Relaxed structures: Au(001) on HfN(110) (rock salt structure)

The metal film is strained to fit the substrate, and the learned potential PET-MAD placed it. DFT then relaxed the substrate's upper half and the film's two nearest planes, with the rest of the film rigid.

The substrate's slab alone (36 Hf and 36 N atoms), relaxed in r2SCAN+rVV10:
72
Lattice="6.3852 0 0 0 13.5451 0 0 0 27.7137" pbc="T T F"
Hf 3.191 0.004 5.5
Hf 6.384 0.004 5.5
Hf 3.191 4.519 5.5
Hf 6.384 4.519 5.5
Hf 3.191 9.034 5.5
Hf 6.384 9.034 5.5
N 3.191 2.262 5.567
N 6.384 2.262 5.567
N 3.191 6.777 5.567
N 6.384 6.777 5.567
N 3.191 11.292 5.567
N 6.384 11.292 5.567
N 1.595 0.005 7.036
N 4.788 0.005 7.036
Hf 1.595 2.262 6.962
Hf 4.787 2.262 6.962
N 1.595 4.52 7.036
N 4.788 4.52 7.036
Hf 1.595 6.777 6.962
Hf 4.787 6.777 6.962
N 1.595 9.035 7.036
N 4.788 9.035 7.036
Hf 1.595 11.292 6.962
Hf 4.787 11.292 6.962
Hf 0 0 8.647
Hf 3.193 0 8.647
N 0 2.257 8.647
N 3.193 2.257 8.647
Hf 0 4.515 8.647
Hf 3.193 4.515 8.647
N 0 6.773 8.647
N 3.193 6.773 8.647
Hf 0 9.03 8.647
Hf 3.193 9.03 8.647
N 0 11.288 8.647
N 3.193 11.288 8.647
N 1.597 0.001 10.256
N 4.789 0.001 10.256
Hf 1.597 2.258 10.291
Hf 4.79 2.258 10.291
N 1.597 4.516 10.256
N 4.789 4.516 10.256
Hf 1.597 6.773 10.291
Hf 4.79 6.773 10.291
N 1.597 9.031 10.256
N 4.789 9.031 10.256
Hf 1.597 11.288 10.291
Hf 4.79 11.288 10.291
N 0 2.256 11.887
N 3.193 2.256 11.887
N 0 6.771 11.887
N 3.193 6.771 11.887
N 0 11.286 11.887
N 3.193 11.286 11.887
Hf 0.001 4.513 11.956
Hf 3.193 4.513 11.956
Hf 0.001 9.028 11.956
Hf 3.193 9.028 11.956
Hf 0.001 13.543 11.956
Hf 3.193 13.543 11.956
N 1.597 -0.001 13.355
N 4.79 -0.001 13.355
Hf 1.597 2.255 13.413
Hf 4.79 2.255 13.413
N 1.597 4.514 13.355
N 4.79 4.514 13.355
Hf 1.597 6.77 13.413
Hf 4.79 6.77 13.413
N 1.597 9.03 13.355
N 4.79 9.03 13.355
Hf 1.597 11.285 13.413
Hf 4.79 11.285 13.413

The strained film alone (40 Au atoms), relaxed in r2SCAN+rVV10:
40
Lattice="6.3852 0 0 0 13.5451 0 0 0 27.7137" pbc="T T F"
Au 3.732 0 15.769
Au 6.286 1.355 15.769
Au 2.454 2.709 15.769
Au 5.009 4.064 15.769
Au 1.177 5.418 15.769
Au 3.732 6.773 15.769
Au 6.286 8.127 15.769
Au 2.454 9.482 15.769
Au 5.009 10.836 15.769
Au 1.177 12.191 15.769
Au 1.818 0.679 17.746
Au 4.372 2.033 17.746
Au 0.541 3.388 17.746
Au 3.095 4.742 17.746
Au 5.649 6.097 17.746
Au 1.818 7.451 17.746
Au 4.372 8.806 17.746
Au 0.541 10.16 17.746
Au 3.095 11.515 17.746
Au 5.649 12.869 17.746
Au 3.739 0.006 19.732
Au 6.293 1.361 19.732
Au 2.462 2.715 19.732
Au 5.016 4.07 19.732
Au 1.185 5.424 19.732
Au 3.739 6.779 19.732
Au 6.293 8.133 19.732
Au 2.462 9.488 19.732
Au 5.016 10.842 19.732
Au 1.185 12.197 19.732
Au 1.823 0.683 21.782
Au 4.377 2.038 21.782
Au 0.546 3.392 21.782
Au 3.1 4.747 21.782
Au 5.654 6.101 21.782
Au 1.823 7.456 21.782
Au 4.377 8.81 21.782
Au 0.546 10.165 21.782
Au 3.1 11.52 21.782
Au 5.654 12.874 21.782
